Relaxed structures: YNiZn4

In YNiZn4, one Zn atom in 24 (6-fold site) was replaced by Li or Cd. All runs used one cell of 36 atoms, in which the atoms and the lattice relaxed.

YNiZn4 (P-6m2), relaxed in BEEF-vdW (VASP):
{"group": "P-6m2", "cell": {"a": 5.209, "c": 4.234}, "sites": [["Ni", "1c", "1/3", "2/3", 0], ["Y", "1a", 0, 0, 0], ["Zn", "1e", "2/3", "1/3", 0], ["Zn", "3k", 0.007, 0.5035, 0.5]]}

Li substituting for Zn (6-fold site) in YNiZn4 (P-6m2), 1 in 24, relaxed in r2SCAN (our DFT code):
{"group": "P-62m", "cell": {"a": 8.873, "c": 8.309}, "sites": [["Li", "1a", 0, 0, 0], ["Ni", "3f", 0, 0.3384, 0], ["Ni", "3g", 0, 0.3351, 0.5], ["Y", "3f", 0, 0.6708, 0], ["Y", "3g", 0, 0.6673, 0.5], ["Zn", "1b", 0, 0, 0.5], ["Zn", "2c", "1/3", "2/3", 0], ["Zn", "2d", "1/3", "2/3", 0.5], ["Zn", "6i", 0, 0.1691, 0.2484], ["Zn", "12l", 0.1632, 0.4958, 0.2498]]}

Li substituting for Zn (6-fold site) in YNiZn4 (P-6m2), 1 in 24, relaxed in PBEsol (our DFT code):
{"group": "P-62m", "cell": {"a": 8.805, "c": 8.272}, "sites": [["Li", "1a", 0, 0, 0], ["Ni", "3f", 0, 0.6616, 0], ["Ni", "3g", 0, 0.6664, 0.5], ["Y", "3f", 0, 0.3298, 0], ["Y", "3g", 0, 0.333, 0.5], ["Zn", "1b", 0, 0, 0.5], ["Zn", "2c", "1/3", "2/3", 0], ["Zn", "2d", "1/3", "2/3", 0.5], ["Zn", "6i", 0, 0.8313, 0.2476], ["Zn", "12l", 0.1635, 0.6675, 0.25]]}

Li substituting for Zn (6-fold site) in YNiZn4 (P-6m2), 1 in 24, relaxed in BEEF-vdW (VASP):
{"group": "P-62m", "cell": {"a": 9.019, "c": 8.471}, "sites": [["Li", "1a", 0, 0, 0], ["Ni", "3f", 0, 0.6624, 0], ["Ni", "3g", 0, 0.6689, 0.5], ["Y", "3f", 0, 0.331, 0], ["Y", "3g", 0, 0.3331, 0.5], ["Zn", "1b", 0, 0, 0.5], ["Zn", "2c", "1/3", "2/3", 0], ["Zn", "2d", "1/3", "2/3", 0.5], ["Zn", "6i", 0, 0.8316, 0.2453], ["Zn", "12l", 0.1633, 0.6678, 0.2504]]}

Li substituting for Zn (6-fold site) in YNiZn4 (P-6m2), 1 in 24, relaxed in HSE06 (our DFT code):
{"group": "P-62m", "cell": {"a": 8.955, "c": 8.414}, "sites": [["Li", "1a", 0, 0, 0], ["Ni", "3f", 0, 0.6607, 0], ["Ni", "3g", 0, 0.6645, 0.5], ["Y", "3f", 0, 0.3293, 0], ["Y", "3g", 0, 0.3328, 0.5], ["Zn", "1b", 0, 0, 0.5], ["Zn", "2c", "1/3", "2/3", 0], ["Zn", "2d", "1/3", "2/3", 0.5], ["Zn", "6i", 0, 0.8308, 0.248], ["Zn", "12l", 0.163, 0.6678, 0.2496]]}

Cd substituting for Zn (6-fold site) in YNiZn4 (P-6m2), 1 in 24, relaxed in r2SCAN (our DFT code):
{"group": "P-62m", "cell": {"a": 8.912, "c": 8.353}, "sites": [["Cd", "1a", 0, 0, 0], ["Ni", "3f", 0, 0.6674, 0], ["Ni", "3g", 0, 0.6609, 0.5], ["Y", "3f", 0, 0.3388, 0], ["Y", "3g", 0, 0.3348, 0.5], ["Zn", "1b", 0, 0, 0.5], ["Zn", "2c", "1/3", "2/3", 0], ["Zn", "2d", "1/3", "2/3", 0.5], ["Zn", "6i", 0, 0.8261, 0.2582], ["Zn", "12l", 0.1631, 0.6654, 0.2492]]}

Cd substituting for Zn (6-fold site) in YNiZn4 (P-6m2), 1 in 24, relaxed in PBEsol (our DFT code):
{"group": "P-62m", "cell": {"a": 8.845, "c": 8.314}, "sites": [["Cd", "1a", 0, 0, 0], ["Ni", "3f", 0, 0.3324, 0], ["Ni", "3g", 0, 0.3394, 0.5], ["Y", "3f", 0, 0.6612, 0], ["Y", "3g", 0, 0.6654, 0.5], ["Zn", "1b", 0, 0, 0.5], ["Zn", "2c", "1/3", "2/3", 0], ["Zn", "2d", "1/3", "2/3", 0.5], ["Zn", "6i", 0, 0.1735, 0.2581], ["Zn", "12l", 0.1633, 0.4979, 0.2492]]}

Cd substituting for Zn (6-fold site) in YNiZn4 (P-6m2), 1 in 24, relaxed in BEEF-vdW (VASP):
{"group": "P-62m", "cell": {"a": 9.058, "c": 8.523}, "sites": [["Cd", "1a", 0, 0, 0], ["Ni", "3f", 0, 0.332, 0], ["Ni", "3g", 0, 0.3395, 0.5], ["Y", "3f", 0, 0.6607, 0], ["Y", "3g", 0, 0.6652, 0.5], ["Zn", "1b", 0, 0, 0.5], ["Zn", "2c", "1/3", "2/3", 0], ["Zn", "2d", "1/3", "2/3", 0.5], ["Zn", "6i", 0, 0.1739, 0.2585], ["Zn", "12l", 0.1631, 0.4979, 0.249]]}

Cd substituting for Zn (6-fold site) in YNiZn4 (P-6m2), 1 in 24, relaxed in HSE06 (our DFT code):
{"group": "P-62m", "cell": {"a": 8.986, "c": 8.467}, "sites": [["Cd", "1a", 0, 0, 0], ["Ni", "3f", 0, 0.668, 0], ["Ni", "3g", 0, 0.6616, 0.5], ["Y", "3f", 0, 0.3386, 0], ["Y", "3g", 0, 0.3355, 0.5], ["Zn", "1b", 0, 0, 0.5], ["Zn", "2c", "1/3", "2/3", 0], ["Zn", "2d", "1/3", "2/3", 0.5], ["Zn", "6i", 0, 0.826, 0.258], ["Zn", "12l", 0.1626, 0.665, 0.249]]}
